Relaxed structures from a DFT study of an adlayer of NiCp on Si-terminated NiSi2(111)

They can include metastable forms and reference structures, such as a clean host or a free molecule. Learned potentials proposed many of the starting structures, and made any amorphous part.

A slab (C20H20Ni40Si72), relaxed in rev-vdW-DF2 with the first 54 atoms held:
152
Lattice="11.5344 0 0 -5.7672 9.9891 0 0 0 30" pbc="T T F"
Si 0 2.22 6
Si 3.845 2.22 6
Si 7.69 2.22 6
Si -1.922 5.55 6
Si 1.922 5.55 6
Si 5.767 5.55 6
Si -3.845 8.879 6
Si 0 8.879 6
Si 3.845 8.879 6
Ni 1.922 1.11 6.785
Ni 5.767 1.11 6.785
Ni 9.612 1.11 6.785
Ni 0 4.44 6.785
Ni 3.845 4.44 6.785
Ni 7.69 4.44 6.785
Ni -1.922 7.769 6.785
Ni 1.922 7.769 6.785
Ni 5.767 7.769 6.785
Si 0 0 7.57
Si 3.845 0 7.57
Si 7.69 0 7.57
Si -1.922 3.33 7.57
Si 1.922 3.33 7.57
Si 5.767 3.33 7.57
Si -3.845 6.659 7.57
Si 0 6.659 7.57
Si 3.845 6.659 7.57
Si 1.922 1.11 9.139
Si 5.767 1.11 9.139
Si 9.612 1.11 9.139
Si 0 4.44 9.139
Si 3.845 4.44 9.139
Si 7.69 4.44 9.139
Si -1.922 7.769 9.139
Si 1.922 7.769 9.139
Si 5.767 7.769 9.139
Ni 0 0 9.924
Ni 3.845 0 9.924
Ni 7.69 0 9.924
Ni -1.922 3.33 9.924
Ni 1.922 3.33 9.924
Ni 5.767 3.33 9.924
Ni -3.845 6.659 9.924
Ni 0 6.659 9.924
Ni 3.845 6.659 9.924
Si 0 2.22 10.709
Si 3.845 2.22 10.709
Si 7.69 2.22 10.709
Si -1.922 5.55 10.709
Si 1.922 5.55 10.709
Si 5.767 5.55 10.709
Si -3.845 8.879 10.709
Si 0 8.879 10.709
Si 3.845 8.879 10.709
Si 7.724 0.007 12.285
Si -1.893 3.314 12.287
Si 1.934 3.313 12.277
Si 5.812 3.321 12.283
Si 0.012 6.644 12.268
Si -3.818 6.652 12.275
Si 3.859 6.669 12.277
Si -1.91 9.963 12.27
Si 5.772 9.979 12.291
Ni 3.876 2.189 13.016
Ni 1.925 5.551 13.04
Ni 5.798 5.56 13.031
Ni 0.038 8.866 13.012
Ni 0.023 2.207 13.073
Ni 7.731 2.217 13.093
Ni -1.894 5.532 13.063
Ni -3.836 8.869 13.078
Ni 3.847 8.875 13.09
Si 3.864 4.432 13.725
Si 1.948 1.103 13.883
Si 5.799 1.094 13.85
Si 9.648 1.097 13.944
Si 0.034 4.425 13.897
Si 7.708 4.45 13.896
Si 1.945 7.744 13.932
Si -1.9 7.754 13.855
Si 5.762 7.758 13.899
Si 0.029 8.832 15.312
Si 3.875 2.148 15.382
Si 5.822 5.545 15.411
Si 1.949 5.552 15.434
Si 0.057 2.196 15.481
Si 7.745 2.187 15.532
Si -1.859 5.511 15.454
Si -3.855 8.84 15.466
Si 3.826 8.886 15.532
Ni 3.895 4.39 15.924
Ni 5.802 1.067 16.136
Ni -1.923 7.716 16.137
Ni 1.957 1.096 16.204
Ni 0.137 4.396 16.193
Ni 7.712 4.448 16.214
Ni 1.927 7.72 16.249
Ni 5.689 7.707 16.204
Ni 9.686 1.121 16.252
Si 5.715 3.334 16.866
Si -1.931 9.963 16.905
Si 2.115 3.347 17.027
Si -1.845 3.396 16.957
Si 3.818 6.452 17.013
Si 7.632 6.744 17.046
Si -5.703 9.894 17.019
Si 7.743 0.004 17.102
Si -0.168 6.47 17.25
Ni -0.072 8.776 17.562
Ni 3.957 4.308 18.342
Ni -0.688 4.6 18.534
Ni 6.599 8.288 18.52
C 7.707 0.192 19.122
H 2.173 0.652 19.263
H 8.037 1.214 19.35
H 6.437 5.274 19.384
C 0.518 9.803 19.351
H 5.474 0.526 19.473
H -2.342 8.265 19.524
H 3.798 8.946 19.487
H 6.074 2.595 19.568
C 2.716 9.023 19.577
H 10.062 2.035 19.653
C 5.319 3.356 19.745
H 8.301 4.089 19.721
C 5.53 4.769 19.701
C -4.005 9.742 19.716
C 0.496 8.46 19.756
C -1.238 3.061 19.925
C 1.861 8.005 19.898
C -3.351 8.49 19.856
C -2.175 4.153 19.954
C 3.967 3.122 20.139
C 4.317 5.407 20.093
H 2.144 6.983 20.132
H -0.374 7.93 20.135
H 4.172 6.477 20.167
C -5.337 9.598 20.236
H 11.224 0.4 20.304
H 3.503 2.15 20.286
C 0.035 3.547 20.326
C -1.461 5.318 20.339
H 0.937 2.947 20.406
C 3.353 4.392 20.368
H -1.88 6.307 20.491
C -4.278 7.58 20.482
C -0.092 4.944 20.564
H 2.346 4.552 20.726
C 6.051 8.279 20.739
H 7.468 6.557 20.777
H 0.677 5.622 20.92
H 5.179 7.891 21.256

A slab (C25H25Ni41Si72), relaxed in rev-vdW-DF2 with the first 54 atoms held:
163
Lattice="11.5344 0 0 -5.7672 9.9891 0 0 0 30" pbc="T T F"
Si 0 2.22 6
Si 3.845 2.22 6
Si 7.69 2.22 6
Si -1.922 5.55 6
Si 1.922 5.55 6
Si 5.767 5.55 6
Si -3.845 8.879 6
Si 0 8.879 6
Si 3.845 8.879 6
Ni 1.922 1.11 6.785
Ni 5.767 1.11 6.785
Ni 9.612 1.11 6.785
Ni 0 4.44 6.785
Ni 3.845 4.44 6.785
Ni 7.69 4.44 6.785
Ni -1.922 7.769 6.785
Ni 1.922 7.769 6.785
Ni 5.767 7.769 6.785
Si 0 0 7.57
Si 3.845 0 7.57
Si 7.69 0 7.57
Si -1.922 3.33 7.57
Si 1.922 3.33 7.57
Si 5.767 3.33 7.57
Si -3.845 6.659 7.57
Si 0 6.659 7.57
Si 3.845 6.659 7.57
Si 1.922 1.11 9.139
Si 5.767 1.11 9.139
Si 9.612 1.11 9.139
Si 0 4.44 9.139
Si 3.845 4.44 9.139
Si 7.69 4.44 9.139
Si -1.922 7.769 9.139
Si 1.922 7.769 9.139
Si 5.767 7.769 9.139
Ni 0 0 9.924
Ni 3.845 0 9.924
Ni 7.69 0 9.924
Ni -1.922 3.33 9.924
Ni 1.922 3.33 9.924
Ni 5.767 3.33 9.924
Ni -3.845 6.659 9.924
Ni 0 6.659 9.924
Ni 3.845 6.659 9.924
Si 0 2.22 10.709
Si 3.845 2.22 10.709
Si 7.69 2.22 10.709
Si -1.922 5.55 10.709
Si 1.922 5.55 10.709
Si 5.767 5.55 10.709
Si -3.845 8.879 10.709
Si 0 8.879 10.709
Si 3.845 8.879 10.709
Si -1.913 3.326 12.269
Si 1.96 3.311 12.271
Si 5.788 3.316 12.288
Si -3.825 6.64 12.282
Si 3.878 6.639 12.282
Si 0.034 6.661 12.292
Si 5.792 9.939 12.279
Si -1.876 9.954 12.301
Si 1.943 9.965 12.298
Ni 0.017 2.189 12.972
Ni 7.708 2.211 13.041
Ni 1.967 5.534 13.031
Ni -1.898 5.552 13.033
Ni 3.878 2.195 13.051
Ni 5.794 5.526 13.085
Ni -3.803 8.845 13.06
Ni 3.86 8.84 13.072
Ni 0.046 8.858 13.109
Si 1.942 1.086 13.796
Si 9.629 1.086 13.772
Si 0.029 4.418 13.756
Si 5.798 1.095 13.89
Si 3.86 4.413 13.887
Si 7.736 4.427 13.881
Si -1.882 7.746 13.917
Si 5.8 7.75 13.9
Si 1.951 7.72 13.954
Si 0.028 2.157 15.307
Si -1.877 5.542 15.446
Si 1.95 5.51 15.442
Si 3.888 2.151 15.466
Si 7.729 2.204 15.457
Si 5.804 5.497 15.484
Si -3.787 8.808 15.488
Si 3.874 8.794 15.5
Si 0.069 8.81 15.62
Ni 1.929 1.062 16.041
Ni 9.642 1.054 16.011
Ni 0.025 4.372 15.967
Ni 5.825 1.102 16.167
Ni 3.801 4.332 16.178
Ni 7.77 4.393 16.182
Ni -1.843 7.716 16.221
Ni 5.801 7.741 16.209
Ni 1.975 7.649 16.277
Si 3.845 0.011 16.949
Si -3.787 6.615 16.941
Si 1.995 9.954 16.913
Si -0.009 0.064 16.991
Si -1.771 3.225 16.956
Si 1.833 3.267 16.995
Si 5.765 3.36 17.002
Si 3.937 6.492 17.043
Si 0.011 6.383 17.27
Ni 0.093 4.128 18.323
Ni 10.06 1.435 18.442
Ni 1.079 1.589 18.356
Ni 4.697 4.795 18.492
C 8.053 0.162 18.847
C 3.607 0.252 18.878
H -0.226 8.513 18.87
H 3.962 8.625 19.107
H 4.651 0.291 19.242
H 7.266 2.263 19.161
H -2.525 4.501 19.224
H 1.398 9.595 19.234
C 2.88 1.494 19.311
H 3.37 2.463 19.288
H 2.028 7.109 19.25
H -2.731 8.085 19.335
C 8.059 1.55 19.374
C 3.567 9.606 19.362
C -2.956 9.139 19.494
H 6.424 6.763 19.577
Ni -0.249 6.191 19.695
C 0.176 8.239 19.846
H 7.161 4.182 19.875
C 5.785 5.936 19.884
H -0.271 3.095 19.953
C 6.162 4.576 20.013
C -1.816 4.793 19.994
C 1.377 7.453 20.055
C 1.829 1.127 20.191
C 4.389 6.02 20.189
H 3.814 6.935 20.223
C -3.977 9.654 20.233
C 9.895 0.512 20.293
C 9.069 1.692 20.325
C -0.552 4.123 20.285
C 5.01 3.823 20.43
C 3.918 4.716 20.545
H 5.005 2.756 20.643
H 2.896 4.465 20.815
H -4.71 9.064 20.786
H 10.756 0.323 20.927
H 1.378 1.774 20.948
C -1.985 5.846 20.926
H 9.213 2.545 20.982
H -2.829 6.529 20.982
C -0.099 8.937 21.07
H -0.962 9.57 21.267
C 0.019 4.797 21.409
C 1.798 7.703 21.403
C -0.852 5.848 21.787
H 0.973 4.569 21.878
H 2.659 7.26 21.9
C 0.903 8.605 21.994
H -0.652 6.58 22.564
H 0.954 8.963 23.023

A slab (C25H25Ni41Si72, net moment 0.4 μB), relaxed in rev-vdW-DF2 with the first 54 atoms held:
163
Lattice="11.5344 0 0 -5.7672 9.9891 0 0 0 30" pbc="T T F"
Si 0 2.22 6
Si 3.845 2.22 6
Si 7.69 2.22 6
Si -1.922 5.55 6
Si 1.922 5.55 6
Si 5.767 5.55 6
Si -3.845 8.879 6
Si 0 8.879 6
Si 3.845 8.879 6
Ni 1.922 1.11 6.785
Ni 5.767 1.11 6.785
Ni 9.612 1.11 6.785
Ni 0 4.44 6.785
Ni 3.845 4.44 6.785
Ni 7.69 4.44 6.785
Ni -1.922 7.769 6.785
Ni 1.922 7.769 6.785
Ni 5.767 7.769 6.785
Si 0 0 7.57
Si 3.845 0 7.57
Si 7.69 0 7.57
Si -1.922 3.33 7.57
Si 1.922 3.33 7.57
Si 5.767 3.33 7.57
Si -3.845 6.659 7.57
Si 0 6.659 7.57
Si 3.845 6.659 7.57
Si 1.922 1.11 9.139
Si 5.767 1.11 9.139
Si 9.612 1.11 9.139
Si 0 4.44 9.139
Si 3.845 4.44 9.139
Si 7.69 4.44 9.139
Si -1.922 7.769 9.139
Si 1.922 7.769 9.139
Si 5.767 7.769 9.139
Ni 0 0 9.924
Ni 3.845 0 9.924
Ni 7.69 0 9.924
Ni -1.922 3.33 9.924
Ni 1.922 3.33 9.924
Ni 5.767 3.33 9.924
Ni -3.845 6.659 9.924
Ni 0 6.659 9.924
Ni 3.845 6.659 9.924
Si 0 2.22 10.709
Si 3.845 2.22 10.709
Si 7.69 2.22 10.709
Si -1.922 5.55 10.709
Si 1.922 5.55 10.709
Si 5.767 5.55 10.709
Si -3.845 8.879 10.709
Si 0 8.879 10.709
Si 3.845 8.879 10.709
Si -1.916 3.329 12.269
Si 1.958 3.313 12.271
Si 5.785 3.318 12.288
Si -3.828 6.643 12.282
Si 3.876 6.642 12.282
Si 0.032 6.663 12.292
Si 5.79 9.942 12.279
Si -1.879 9.957 12.3
Si 1.94 9.967 12.298
Ni 0.015 2.192 12.972
Ni 7.704 2.214 13.041
Ni 1.964 5.537 13.031
Ni -1.902 5.556 13.034
Ni 3.875 2.198 13.052
Ni 5.791 5.529 13.085
Ni -3.806 8.848 13.06
Ni 3.857 8.843 13.072
Ni 0.043 8.861 13.109
Si 1.939 1.09 13.797
Si 9.626 1.089 13.771
Si 0.027 4.422 13.755
Si 5.794 1.098 13.891
Si 3.857 4.416 13.887
Si 7.732 4.431 13.881
Si -1.885 7.751 13.918
Si 5.797 7.754 13.9
Si 1.947 7.724 13.953
Si 0.022 2.163 15.306
Si -1.883 5.549 15.446
Si 1.944 5.516 15.44
Si 3.882 2.157 15.467
Si 7.722 2.21 15.457
Si 5.798 5.503 15.484
Si -3.793 8.815 15.489
Si 3.868 8.8 15.499
Si 0.063 8.816 15.62
Ni 1.922 1.069 16.042
Ni 9.636 1.061 16.01
Ni 0.019 4.379 15.966
Ni 5.818 1.108 16.169
Ni 3.795 4.338 16.178
Ni 7.763 4.4 16.182
Ni -1.849 7.723 16.224
Ni 5.794 7.747 16.209
Ni 1.969 7.654 16.277
Si -3.793 6.622 16.941
Si 1.99 9.96 16.91
Si 3.838 0.018 16.954
Si -0.016 0.071 16.989
Si -1.78 3.234 16.952
Si 1.825 3.276 16.994
Si 5.759 3.368 17.005
Si 3.931 6.499 17.042
Si 0.004 6.39 17.268
Ni 0.081 4.139 18.322
Ni 10.047 1.45 18.441
Ni 1.066 1.601 18.354
Ni 4.687 4.803 18.494
C 8.044 0.164 18.845
C 3.593 0.262 18.883
H -0.243 8.519 18.884
H 3.968 8.646 19.109
H 7.232 2.256 19.156
H -2.554 4.529 19.212
H 1.396 9.583 19.227
H 4.635 0.298 19.252
C 2.867 1.506 19.31
H 3.358 2.475 19.282
H 2.013 7.115 19.255
H -2.755 8.098 19.341
C 8.032 1.552 19.372
C 3.564 9.623 19.361
C -2.976 9.153 19.499
H 6.436 6.751 19.576
Ni -0.269 6.2 19.703
H -0.306 3.109 19.942
H 7.128 4.161 19.912
C 5.781 5.939 19.886
C 0.161 8.242 19.858
C 6.134 4.574 20.033
C -1.847 4.811 19.988
C 1.362 7.455 20.062
C 1.814 1.146 20.189
C 4.383 6.048 20.175
H 3.823 6.973 20.197
C -3.997 9.673 20.235
C 9.88 0.535 20.293
C 9.042 1.707 20.321
C -0.586 4.136 20.279
C 4.966 3.844 20.448
C 3.887 4.756 20.54
H 4.942 2.781 20.673
H 2.858 4.525 20.802
H -4.734 9.086 20.786
H 10.741 0.357 20.93
H 1.366 1.796 20.945
C -2.015 5.858 20.928
H 9.176 2.563 20.976
H -2.855 6.546 20.983
C -0.114 8.932 21.086
H -0.977 9.564 21.286
C -0.02 4.796 21.414
C 1.784 7.697 21.411
C -0.887 5.848 21.796
H 0.931 4.559 21.886
H 2.645 7.252 21.904
C 0.888 8.597 22.008
H -0.689 6.572 22.581
H 0.94 8.947 23.038

A slab (C25H25Ni41Si72), relaxed in rev-vdW-DF2 with the first 54 atoms held:
163
Lattice="11.5344 0 0 -5.7672 9.9891 0 0 0 30" pbc="T T F"
Si 0 2.22 6
Si 3.845 2.22 6
Si 7.69 2.22 6
Si -1.922 5.55 6
Si 1.922 5.55 6
Si 5.767 5.55 6
Si -3.845 8.879 6
Si 0 8.879 6
Si 3.845 8.879 6
Ni 1.922 1.11 6.785
Ni 5.767 1.11 6.785
Ni 9.612 1.11 6.785
Ni 0 4.44 6.785
Ni 3.845 4.44 6.785
Ni 7.69 4.44 6.785
Ni -1.922 7.769 6.785
Ni 1.922 7.769 6.785
Ni 5.767 7.769 6.785
Si 0 0 7.57
Si 3.845 0 7.57
Si 7.69 0 7.57
Si -1.922 3.33 7.57
Si 1.922 3.33 7.57
Si 5.767 3.33 7.57
Si -3.845 6.659 7.57
Si 0 6.659 7.57
Si 3.845 6.659 7.57
Si 1.922 1.11 9.139
Si 5.767 1.11 9.139
Si 9.612 1.11 9.139
Si 0 4.44 9.139
Si 3.845 4.44 9.139
Si 7.69 4.44 9.139
Si -1.922 7.769 9.139
Si 1.922 7.769 9.139
Si 5.767 7.769 9.139
Ni 0 0 9.924
Ni 3.845 0 9.924
Ni 7.69 0 9.924
Ni -1.922 3.33 9.924
Ni 1.922 3.33 9.924
Ni 5.767 3.33 9.924
Ni -3.845 6.659 9.924
Ni 0 6.659 9.924
Ni 3.845 6.659 9.924
Si 0 2.22 10.709
Si 3.845 2.22 10.709
Si 7.69 2.22 10.709
Si -1.922 5.55 10.709
Si 1.922 5.55 10.709
Si 5.767 5.55 10.709
Si -3.845 8.879 10.709
Si 0 8.879 10.709
Si 3.845 8.879 10.709
Si 7.711 0 12.289
Si -1.906 3.313 12.284
Si 1.954 3.304 12.278
Si 5.808 3.309 12.284
Si -3.818 6.65 12.282
Si 0.029 6.656 12.281
Si 3.881 6.658 12.286
Si -5.75 9.968 12.278
Si -1.893 9.964 12.283
Ni 0.021 2.188 13.028
Ni 3.889 2.188 13.019
Ni -1.898 5.542 13.045
Ni 1.958 5.538 13.023
Ni 5.807 5.531 13.048
Ni 7.718 2.212 13.096
Ni -3.827 8.868 13.059
Ni 0.033 8.871 13.069
Ni 3.858 8.881 13.063
Si 1.963 1.107 13.849
Si 0.033 4.422 13.787
Si 3.882 4.407 13.798
Si 5.792 1.096 13.907
Si 9.643 1.101 13.91
Si 7.727 4.439 13.911
Si 1.948 7.746 13.877
Si -1.893 7.759 13.864
Si 5.781 7.752 13.856
Si 0.072 2.204 15.418
Si 3.908 2.158 15.436
Si -1.871 5.547 15.441
Si 2.018 5.512 15.401
Si 7.727 2.212 15.525
Si 5.842 5.531 15.462
Si -3.797 8.869 15.457
Si 0.051 8.863 15.5
Si 3.879 8.857 15.478
Ni 0.081 4.426 16.026
Ni 3.925 4.369 16.033
Ni 1.998 1.12 16.13
Ni -1.86 7.745 16.14
Ni 5.786 7.729 16.128
Ni 5.801 1.069 16.209
Ni 9.655 1.107 16.213
Ni 7.779 4.462 16.218
Ni 1.98 7.713 16.172
Si 0.053 0.011 16.885
Si 0.052 6.597 16.924
Si 5.818 3.333 16.978
Si -1.8 3.379 17.01
Si 3.873 6.522 17.005
Si -3.792 6.768 17.023
Si 1.97 9.947 16.975
Si 1.989 3.381 17.094
Si -1.93 9.904 17.075
Ni -1.044 1.829 18.426
Ni 0.137 4.042 18.427
Ni 3.713 4.599 18.406
Ni -2.616 8.195 18.523
H -4.558 9.126 18.74
H -2.335 5.555 18.811
C -5.459 9.787 18.801
Ni 8.836 0.164 18.92
C -0.209 6.392 18.896
C 5.815 3.45 18.997
H 6.355 0.807 19.159
H 6.784 2.968 19.237
C -1.322 5.449 19.188
H 6.365 5.652 19.209
H -0.431 7.444 19.205
H 1.446 1.702 19.32
H 1.387 8.253 19.299
H 4.325 1.758 19.361
C 5.647 4.86 19.427
H 4.596 8.169 19.404
C 0.544 1.107 19.462
C 4.58 2.806 19.515
C 4.87 9.224 19.483
C 0.933 5.745 19.608
H 1.951 6.132 19.598
C 6.99 0.408 19.948
C -0.927 4.488 20.131
C 1.553 8.996 20.071
H 2.59 0.077 20.222
C 3.852 3.706 20.296
C 4.515 4.994 20.251
H 6.876 7.778 20.285
C -0.441 1.293 20.447
C 0.477 4.675 20.391
C -2.795 9.062 20.389
C 10.248 0.122 20.511
C -3.587 7.856 20.45
H -1.595 3.773 20.604
H 4.225 5.892 20.797
H 2.963 3.458 20.868
H 1.067 4.099 21.1
C -1.575 8.798 21.094
H -0.457 2.084 21.193
C -2.837 6.905 21.205
H -0.767 9.511 21.234
C 7.109 0.976 21.255
H 3.807 9.893 21.337
H -3.171 5.895 21.438
C 1.825 8.732 21.435
H 6.914 2.016 21.516
C -1.62 7.489 21.598
H 2.102 7.766 21.858
H -0.818 6.998 22.148
C 1.692 9.94 22.152
H 7.625 0.073 23.222

A slab (C25H25Ni41Si72), relaxed in rev-vdW-DF2 with the first 54 atoms held:
163
Lattice="11.5344 0 0 -5.7672 9.9891 0 0 0 30" pbc="T T F"
Si 0 2.22 6
Si 3.845 2.22 6
Si 7.69 2.22 6
Si -1.922 5.55 6
Si 1.922 5.55 6
Si 5.767 5.55 6
Si -3.845 8.879 6
Si 0 8.879 6
Si 3.845 8.879 6
Ni 1.922 1.11 6.785
Ni 5.767 1.11 6.785
Ni 9.612 1.11 6.785
Ni 0 4.44 6.785
Ni 3.845 4.44 6.785
Ni 7.69 4.44 6.785
Ni -1.922 7.769 6.785
Ni 1.922 7.769 6.785
Ni 5.767 7.769 6.785
Si 0 0 7.57
Si 3.845 0 7.57
Si 7.69 0 7.57
Si -1.922 3.33 7.57
Si 1.922 3.33 7.57
Si 5.767 3.33 7.57
Si -3.845 6.659 7.57
Si 0 6.659 7.57
Si 3.845 6.659 7.57
Si 1.922 1.11 9.139
Si 5.767 1.11 9.139
Si 9.612 1.11 9.139
Si 0 4.44 9.139
Si 3.845 4.44 9.139
Si 7.69 4.44 9.139
Si -1.922 7.769 9.139
Si 1.922 7.769 9.139
Si 5.767 7.769 9.139
Ni 0 0 9.924
Ni 3.845 0 9.924
Ni 7.69 0 9.924
Ni -1.922 3.33 9.924
Ni 1.922 3.33 9.924
Ni 5.767 3.33 9.924
Ni -3.845 6.659 9.924
Ni 0 6.659 9.924
Ni 3.845 6.659 9.924
Si 0 2.22 10.709
Si 3.845 2.22 10.709
Si 7.69 2.22 10.709
Si -1.922 5.55 10.709
Si 1.922 5.55 10.709
Si 5.767 5.55 10.709
Si -3.845 8.879 10.709
Si 0 8.879 10.709
Si 3.845 8.879 10.709
Si -1.901 3.312 12.29
Si 1.943 3.329 12.284
Si 5.802 3.311 12.274
Si -3.811 6.651 12.285
Si 0.038 6.659 12.291
Si 3.872 6.653 12.286
Si -5.743 9.985 12.274
Si -1.882 9.981 12.279
Si 1.949 9.981 12.283
Ni 3.873 2.211 13.014
Ni -1.889 5.539 13.034
Ni 5.803 5.516 13.041
Ni -3.804 8.89 13.04
Ni 3.871 8.883 13.041
Ni 0.026 2.198 13.057
Ni 7.71 2.199 13.068
Ni 1.96 5.552 13.078
Ni 0.037 8.877 13.072
Si 0.032 4.428 13.835
Si 5.796 7.762 13.761
Si 1.952 1.113 13.888
Si 5.794 1.114 13.905
Si 9.631 1.1 13.907
Si 3.878 4.429 13.891
Si 7.733 4.415 13.883
Si -1.888 7.759 13.853
Si 1.967 7.78 13.903
Si 3.873 2.233 15.333
Si -1.875 5.544 15.434
Si 5.849 5.517 15.43
Si -3.777 8.89 15.436
Si 0.035 2.215 15.463
Si 7.737 2.212 15.512
Si 1.998 5.553 15.504
Si 0.063 8.918 15.496
Si 3.882 8.892 15.457
Ni 5.839 7.769 15.978
Ni 0.041 4.431 16.084
Ni -1.896 7.766 16.128
Ni 1.967 1.115 16.18
Ni 9.649 1.101 16.197
Ni 5.787 1.162 16.198
Ni 3.9 4.448 16.186
Ni 7.809 4.431 16.176
Ni 2.009 7.829 16.196
Si 0.05 6.661 16.826
Si -5.735 9.954 16.893
Si 5.872 3.414 17.039
Si 4.018 6.685 16.963
Si 7.685 6.665 16.953
Si -1.888 9.916 17.01
Si -1.819 3.29 17.204
Si 1.803 3.332 17.197
Si 7.617 0.13 17.274
Ni 3.811 2.272 17.627
Ni 5.896 7.277 18.367
Ni 0.065 4.244 18.497
Ni 5.287 0.364 18.632
Ni 9.09 1.516 18.576
C 0.129 6.698 18.783
C 5.797 9.678 18.828
H 0.19 7.805 18.892
C 6.119 3.401 19.026
H 2.311 6.115 18.972
H -3.522 9.209 19.031
H 7.172 3.122 19.142
H 3.639 8.936 19.096
H -0.029 0.727 19.239
H -2.067 6.279 19.247
C 5.063 2.385 19.339
C 1.285 5.921 19.28
C 4.695 8.779 19.306
C -4.539 8.915 19.277
C -1.023 6.023 19.429
C 5.622 4.647 19.575
H 6.224 5.558 19.607
H -1.728 8.408 19.7
C 3.922 3.126 19.776
H 5.36 1.519 19.992
C 4.31 4.494 19.955
H 3.037 2.662 20.208
H 8.927 3.458 20.24
C 5.197 7.828 20.209
C 6.638 7.913 20.192
C -1.318 9.259 20.244
C 0.869 5.002 20.256
C 9.238 2.433 20.429
C -0.568 5.09 20.357
H 3.666 5.275 20.35
H 7.251 1.387 20.512
C 8.328 1.339 20.596
H 0.797 8.559 20.675
H 2.567 0.383 20.842
H 4.605 7.158 20.829
H -4.204 7.316 20.786
H 1.515 4.379 20.872
C -0.042 9.202 20.932
C 3.606 0.134 21.051
C -1.056 2.04 21.053
H -0.137 2.62 21.089
H -1.18 4.546 21.067
C 9.014 0.322 21.323
C 10.317 0.764 21.606
H 2.819 9.353 21.616
C 5.658 0.047 22.049
H 11.092 0.192 22.114
C 4.35 0.607 22.12
H 6.47 0.247 22.746
H 4.004 1.309 22.879
